Relaxed structures from a DFT study of interstitial H near the interface of SiO2 on 4H-SiC(1-100)

They can include metastable forms and reference structures, such as a clean host or a free molecule. Learned potentials proposed many of the starting structures, and made any amorphous part.

A periodic cell (C160H9O138Si224, net moment 1 μB), relaxed in HSE06:
531
Lattice="12.3112 10.0772 0 -12.3112 10.0772 0 -0.1149 0.7693 25.09" pbc="T T T"
Si -4.683 5.157 0.221
Si 4.533 5.274 0.182
C -4.549 7.063 0.217
C 7.763 7.058 0.2
C -7.708 7.182 0.177
C 1.494 7.176 0.249
C 4.612 7.189 0.156
H -9.271 10.023 0.186
H 3.039 10.025 0.184
Si -4.68 15.224 0.169
Si 4.526 15.347 0.191
C 1.49 17.256 0.246
Si 1.485 5.286 0.326
Si 1.48 15.367 0.33
Si -1.563 5.138 0.375
C -1.57 7.029 0.381
Si -1.56 15.217 0.362
C -1.57 17.111 0.369
C -6.23 14.645 1.049
Si 3.033 2.781 1.137
Si -9.255 7.757 1.143
Si -6.146 7.762 1.072
Si 3.062 7.758 1.135
Si 6.169 7.763 1.059
Si -6.213 12.759 1.146
Si 3.027 12.857 1.137
C -3.156 14.612 1.135
C 6.073 14.649 1.073
Si -0.011 2.644 1.174
Si -3.122 2.691 1.246
C -3.155 4.536 1.156
C -0.006 4.531 1.188
C 3.041 4.674 1.195
Si 9.213 7.748 1.204
Si -3.096 7.75 1.214
Si -0.028 7.754 1.192
C -9.264 9.625 1.21
C -6.141 9.646 1.176
C -3.116 9.646 1.197
C -0.073 9.632 1.208
C 3.047 9.626 1.207
C 6.173 9.649 1.172
C 9.195 9.647 1.192
Si -0.015 12.721 1.172
Si -3.123 12.768 1.239
Si 6.098 12.764 1.155
C -0.01 14.608 1.188
C 3.034 14.75 1.199
Si -0.032 17.833 1.189
C -0.073 19.712 1.207
C 1.534 2.084 2.043
Si -7.715 10.275 2.034
Si 4.596 10.275 2.03
C -7.756 12.174 2.016
C 1.53 12.16 2.042
C 4.551 12.174 2.014
C -1.563 2.076 2.084
Si -10.808 10.268 2.053
Si -4.644 10.262 2.102
Si -1.585 10.258 2.108
Si 1.503 10.267 2.052
Si 7.668 10.262 2.1
Si 10.726 10.258 2.106
C -4.676 12.158 2.077
C -1.566 12.153 2.083
C 7.636 12.158 2.08
Si -6.201 5.214 2.89
Si -3.127 5.209 2.934
Si 6.116 5.213 2.874
C -6.161 7.113 2.868
C 3.057 7.136 2.923
C 6.152 7.113 2.857
Si -3.13 15.285 2.919
C -0.024 17.176 2.948
C 3.054 17.213 2.929
Si -0.024 5.198 2.958
Si 3.05 5.25 2.956
C -3.102 7.105 2.963
C -0.023 7.098 2.951
Si -0.028 15.275 2.957
Si 3.045 15.326 2.96
C -3.101 17.181 2.954
Si -1.565 2.702 3.843
Si 1.518 2.706 3.824
C -4.666 4.593 3.813
C -1.579 4.589 3.826
C 1.517 4.595 3.849
C 4.591 4.599 3.809
Si -4.646 7.734 3.822
Si -1.561 7.731 3.844
Si 1.516 7.745 3.828
Si 7.666 7.733 3.814
Si -7.707 7.751 3.792
Si 4.607 7.75 3.785
C -10.808 9.634 3.829
C -7.713 9.639 3.813
C 1.502 9.633 3.828
C 4.598 9.639 3.809
Si -7.736 12.786 3.805
Si -4.658 12.781 3.835
Si -1.569 12.779 3.842
Si 1.513 12.783 3.823
Si 4.571 12.785 3.804
Si 7.654 12.782 3.837
C -4.665 14.669 3.805
C -1.584 14.667 3.822
C 1.511 14.672 3.85
C 4.585 14.676 3.816
Si -1.562 17.807 3.84
Si 1.514 17.823 3.83
C -4.641 9.622 3.857
C -1.573 9.619 3.863
C 7.671 9.621 3.853
C 10.74 9.619 3.86
Si -0.027 0.184 4.726
C -0.025 2.081 4.715
Si -9.26 10.262 4.704
Si -6.185 10.264 4.715
Si -3.106 10.259 4.74
Si -0.029 10.262 4.727
Si 3.049 10.261 4.7
Si 6.126 10.264 4.708
Si 9.207 10.259 4.736
C -9.263 12.158 4.706
C -6.197 12.158 4.697
C -3.11 12.156 4.722
C -0.029 12.159 4.715
C 3.044 12.157 4.703
C 6.113 12.157 4.693
C 9.204 12.156 4.721
Si -4.652 5.227 5.593
Si -1.571 5.226 5.602
Si 1.509 5.228 5.621
Si 4.592 5.228 5.585
C -7.714 7.125 5.578
C -4.643 7.119 5.597
C -1.564 7.117 5.615
C 1.512 7.122 5.609
C 4.599 7.125 5.572
C 7.669 7.118 5.59
Si -4.651 15.304 5.588
Si -1.576 15.303 5.6
Si 1.504 15.305 5.621
Si 4.587 15.306 5.589
C -1.564 17.193 5.612
C 1.511 17.199 5.612
Si -0.032 2.709 6.486
C -3.105 4.598 6.484
C -0.04 4.599 6.501
C 3.056 4.598 6.498
Si -6.178 7.748 6.476
Si -3.103 7.746 6.493
Si -0.03 7.745 6.504
Si 3.059 7.744 6.479
Si 6.134 7.747 6.469
C -9.262 9.633 6.482
C -6.179 9.635 6.485
C -3.098 9.634 6.508
C -0.031 9.633 6.5
C 3.045 9.633 6.477
C 6.131 9.635 6.477
C 9.216 9.634 6.502
Si -9.266 12.785 6.475
Si -6.186 12.784 6.464
Si -3.103 12.785 6.495
Si -0.037 12.786 6.486
Si 3.04 12.785 6.471
Si 6.123 12.784 6.458
Si 9.211 12.786 6.492
C -6.189 14.671 6.468
C -3.108 14.674 6.486
C -0.045 14.676 6.5
C 3.05 14.676 6.499
C 6.119 14.672 6.467
Si -3.103 17.823 6.488
Si -0.031 17.822 6.504
Si 3.058 17.822 6.485
C -0.028 19.71 6.498
Si 4.587 10.264 7.346
C -7.721 12.159 7.333
C 4.586 12.159 7.322
C 7.664 12.161 7.347
C -1.558 2.092 7.395
C 1.499 2.083 7.36
Si -10.802 10.266 7.375
Si -7.721 10.264 7.358
Si -4.64 10.268 7.374
Si -1.56 10.27 7.397
Si 1.506 10.266 7.373
Si 7.672 10.268 7.363
Si 10.754 10.27 7.392
C -4.648 12.162 7.358
C -1.562 12.169 7.398
C 1.495 12.16 7.357
C -6.169 7.123 8.245
C 6.144 7.121 8.237
Si -6.187 15.307 8.236
Si 6.12 15.308 8.233
Si -3.101 5.234 8.262
Si -0.048 5.231 8.282
Si 3.057 5.227 8.284
C -3.1 7.127 8.268
C -0.038 7.123 8.287
C 3.061 7.121 8.264
Si -3.104 15.31 8.266
Si -0.053 15.308 8.283
Si 3.05 15.306 8.284
C -3.099 17.203 8.264
C -0.038 17.2 8.288
C 3.06 17.2 8.272
Si 1.49 2.703 9.128
C -4.656 4.602 9.091
C 1.491 4.594 9.148
Si -7.69 7.739 9.142
Si 1.513 7.749 9.148
Si 4.62 7.738 9.13
Si -4.637 7.756 9.148
Si 7.676 7.755 9.14
C -7.713 9.624 9.124
C -4.63 9.642 9.145
C 4.593 9.621 9.109
C 7.682 9.641 9.131
Si -7.715 12.788 9.085
Si -4.647 12.792 9.125
Si 1.484 12.78 9.125
Si 4.59 12.789 9.071
Si 7.663 12.793 9.111
C -4.656 14.679 9.105
Si -1.554 2.72 9.182
C -1.582 4.612 9.211
C 4.613 4.6 9.171
Si -1.58 7.754 9.182
C -10.806 9.635 9.153
C -1.554 9.644 9.176
C 1.5 9.635 9.151
C 10.762 9.644 9.168
Si -1.561 12.796 9.186
C -1.585 14.688 9.212
C 1.485 14.671 9.15
C 4.605 14.678 9.165
Si -1.58 17.832 9.18
Si 1.512 17.825 9.153
C -9.257 12.131 9.916
C 3.052 12.131 9.904
C 6.107 12.156 9.941
Si -9.249 10.234 10.009
Si 3.06 10.234 9.999
Si -6.181 10.275 9.996
Si -3.094 10.282 10.046
Si 6.126 10.274 9.969
Si 9.221 10.284 10.026
C -6.198 12.161 9.967
C -3.115 12.165 10.023
C 9.197 12.167 10.005
C -0.009 2.105 10.109
Si -0.023 10.276 10.083
C -0.015 12.181 10.105
Si -0.017 20.354 10.079
Si -4.665 5.244 10.835
Si 1.485 5.243 10.914
C -7.648 7.122 10.926
C -4.632 7.143 10.928
C 1.519 7.134 10.923
C 4.663 7.122 10.912
C 7.68 7.145 10.921
Si -4.664 15.322 10.855
Si 1.475 15.318 10.919
C 1.514 17.209 10.932
Si 4.654 5.23 10.983
Si -1.593 5.266 11.017
C -1.599 7.159 10.988
Si -1.597 15.341 11.018
Si 4.643 15.305 10.975
C -1.603 17.236 10.987
Si -9.269 12.786 11.614
Si 3.034 12.783 11.601
C 3.037 4.597 11.736
C 6.136 9.692 11.729
Si -6.235 12.773 11.723
Si 6.064 12.766 11.691
C 3.028 14.671 11.736
C -3.193 4.578 11.773
Si 3.111 7.707 11.758
Si -6.137 7.813 11.823
Si -0.028 7.769 11.801
Si 6.169 7.819 11.797
C -9.234 9.578 11.792
C 3.077 9.578 11.78
C -6.171 9.688 11.76
C -3.09 9.704 11.835
C 9.228 9.711 11.811
Si -3.101 12.77 11.795
Si 9.212 12.779 11.772
C 6.204 14.636 11.84
C -3.19 14.651 11.789
Si -0.034 17.846 11.807
Si 3.108 17.781 11.77
Si -0.004 2.764 11.927
C -0.042 4.659 11.926
Si -3.138 7.827 11.863
C -0.017 9.632 11.88
Si -0.015 12.833 11.921
C -6.097 14.649 11.888
C -0.053 14.731 11.932
Si -3.141 17.913 11.854
C -0.011 19.713 11.873
Si -7.717 10.292 12.646
Si 4.596 10.291 12.631
Si 7.65 10.358 12.616
C 1.614 12.133 12.645
C -7.788 12.183 12.588
C -4.704 12.211 12.646
C 4.515 12.18 12.579
C 7.605 12.218 12.601
C -1.576 2.103 12.695
C 1.628 2.063 12.669
Si -10.736 10.233 12.691
Si 1.573 10.227 12.682
Si -4.661 10.34 12.672
C -1.575 12.167 12.713
Si -1.547 10.295 12.79
Si 10.769 10.311 12.762
O -3.621 4.943 13.129
O -3.593 15.028 13.146
O 3.283 6.94 13.21
O 3.272 17.004 13.219
O -0.068 7.11 13.301
O -0.094 17.182 13.307
Si 2.998 5.352 13.434
O -5.927 7.504 13.448
O 6.36 7.513 13.423
Si 2.973 15.417 13.441
O -3.34 7.566 13.491
Si 7.148 14.522 13.5
O -3.364 17.672 13.482
Si 0.091 5.518 13.613
Si -5.126 14.545 13.572
Si 0.062 15.59 13.626
H -1.651 2.481 13.723
H -1.639 12.555 13.738
O 7.313 12.91 13.848
O 2.119 12.61 13.924
O -4.981 12.923 13.886
O 2.153 2.531 13.951
H 4.642 9.835 14.034
H -7.68 9.843 14.053
O 7.595 9.77 14.128
Si -8.517 12.886 14.125
Si 3.757 12.864 14.114
O 1.576 5.256 14.179
O -10.576 9.719 14.219
O -4.7 9.721 14.182
O 1.738 9.719 14.212
O 1.549 15.334 14.188
O 4.029 4.437 14.301
Si -4.654 8.094 14.319
Si 7.622 8.146 14.275
O 10.862 9.866 14.333
O 3.984 14.489 14.316
O -1.487 9.827 14.363
O -5.705 5.107 14.832
O -0.898 5.116 14.823
O -0.934 15.184 14.836
O -5.513 15.194 14.981
O -8.017 12.24 15.491
O 4.179 12.176 15.486
O 2.817 7.743 15.726
Si 1.771 8.989 15.651
O 2.815 17.823 15.732
Si 1.78 19.081 15.664
O -4.653 7.795 15.906
O 7.558 7.942 15.865
O 0.246 8.5 15.932
Si -1.12 9.383 15.883
Si -1.103 19.521 15.859
O 0.246 18.609 15.952
O -1.207 3.091 16.431
Si -0.91 4.68 16.38
O -1.253 13.11 16.413
Si -0.998 14.708 16.382
Si 6.123 15.221 16.369
O -7.206 6.405 16.482
O 5.104 6.424 16.461
O 9.905 8.778 16.516
Si -6.095 15.321 16.492
O -2.355 8.646 16.59
O -9.983 10.096 16.743
O 2.281 10.078 16.749
Si -8.303 7.526 16.822
Si 4.004 7.532 16.825
O -0.782 10.643 16.814
O 11.584 10.699 16.782
Si 4.187 12.922 16.922
Si -7.997 12.957 16.943
O -6.703 13.912 17.038
O 5.481 13.862 16.964
O 3.053 3.873 17.145
O 0.525 4.923 17.131
O -2.122 5.404 17.146
Si 8.416 8.543 17.142
O -7.65 9.016 17.076
O 4.63 9.032 17.095
O 2.951 13.946 17.123
O -2.252 15.376 17.145
O -4.829 5.202 17.191
Si -3.803 8.305 17.225
O 0.414 14.973 17.172
Si -0.538 2.036 17.454
Si -0.588 12.069 17.458
O -4.872 15.659 17.488
O 1.01 2.426 17.704
Si 3.586 10.144 17.72
Si -8.665 10.154 17.703
O 0.959 12.468 17.689
Si 1.607 3.926 17.844
O 7.731 9.872 17.885
O -8.049 11.645 17.905
O 4.163 11.646 17.926
Si 1.52 13.978 17.851
Si -3.491 5.484 18.003
O -4.558 9.551 17.983
O 3.252 7.106 18.2
Si -3.477 15.287 18.214
O 3.247 17.195 18.197
O -3.636 7.088 18.314
O -1.218 2.133 18.907
O -1.235 12.195 18.923
O -3.657 13.823 18.894
O -3.453 4.35 19.174
O -9.06 9.603 19.178
O 3.191 9.585 19.19
O 1.841 4.322 19.39
O 1.77 14.365 19.397
O -3.155 16.331 19.409
H -2.298 16.758 19.431
Si -9.011 8.018 19.542
Si 3.325 8.003 19.548
Si -4.336 10.033 19.549
Si 7.974 10.233 19.477
O -2.743 9.686 19.63
O 9.531 9.747 19.606
O 7.876 11.868 19.836
O -4.551 11.625 19.973
O -7.59 7.681 20.214
O 4.793 7.737 20.151
Si -3.848 13.1 20.333
Si 8.569 13.312 20.343
O -0.631 8.1 20.374
O 6.979 9.285 20.401
O 1.989 17.742 20.389
O -0.718 18.178 20.363
Si -1.002 2.142 20.509
O 2.07 7.595 20.451
O -5.323 9.108 20.477
Si -1.045 12.19 20.527
Si -1.701 19.442 20.744
Si -1.644 9.324 20.752
Si 1.23 4.31 20.884
Si 1.171 14.392 20.895
O 0.236 3.04 21.011
O -0.769 10.667 21.013
O 11.513 10.686 21.008
O 0.139 13.156 21.05
O -2.368 2.783 21.072
O 0.412 5.703 21.082
Si 0.617 7.313 21.083
Si -6.272 7.935 21.104
Si 6.091 8.049 21.054
O -2.456 12.741 21.083
O 0.382 15.81 21.066
Si 0.569 17.42 21.066
O -5.478 6.535 21.283
O 6.898 6.658 21.274
O -4.496 14.24 21.357
O 7.814 14.203 21.495
O 2.45 4.121 21.965
O -2.63 8.967 21.974
O 9.633 8.991 21.964
O 2.402 14.206 21.966
Si -4.496 15.695 22.128
Si -4.528 5.593 22.203
O -3.117 6.428 22.349
O -3.078 16.505 22.362
O 5.48 8.38 22.507
O 0.639 7.88 22.583
O -6.844 8.278 22.567
O 0.616 17.992 22.561
Si -2.956 7.879 23.086
O -9.379 8.962 23.135
O 2.935 8.977 23.134
Si -2.959 17.966 23.079
Si 2.748 4.497 23.509
Si 2.73 14.579 23.508
Si -7.844 8.909 23.637
Si 4.476 8.937 23.617
Si 1.407 8.786 23.656
O -11.55 10.3 23.699
O 0.756 10.291 23.699
O -7.329 10.465 23.746
O -4.968 15.504 23.695
Si 1.4 18.867 23.652
O -4.984 5.43 23.759
O 4.094 5.411 23.766
O 4.967 10.499 23.759
O 4.082 15.487 23.771
O 1.463 5.408 23.922
O -4.323 8.225 23.933
O 7.985 8.239 23.922
O -1.818 10.938 23.915
O 10.494 10.949 23.911
O -4.661 10.968 23.882
O 7.649 10.981 23.88
O 1.453 15.5 23.922
H -1.617 15.57 24.043
H -1.637 5.491 24.053
O -1.679 8.092 24.065
O -1.68 18.191 24.055
Si -0.329 1.035 24.582
O 2.865 3.255 24.585
Si -0.33 11.107 24.583
Si -6.137 11.178 24.571
Si 6.174 11.195 24.573
Si -3.24 11.277 24.623
Si 9.071 11.284 24.621
O 2.848 13.337 24.582
O -0.089 2.65 24.785
O -0.093 12.723 24.785
O -6.356 12.785 24.762
O 5.959 12.801 24.767
O -3.229 12.896 24.831
O 9.085 12.903 24.835
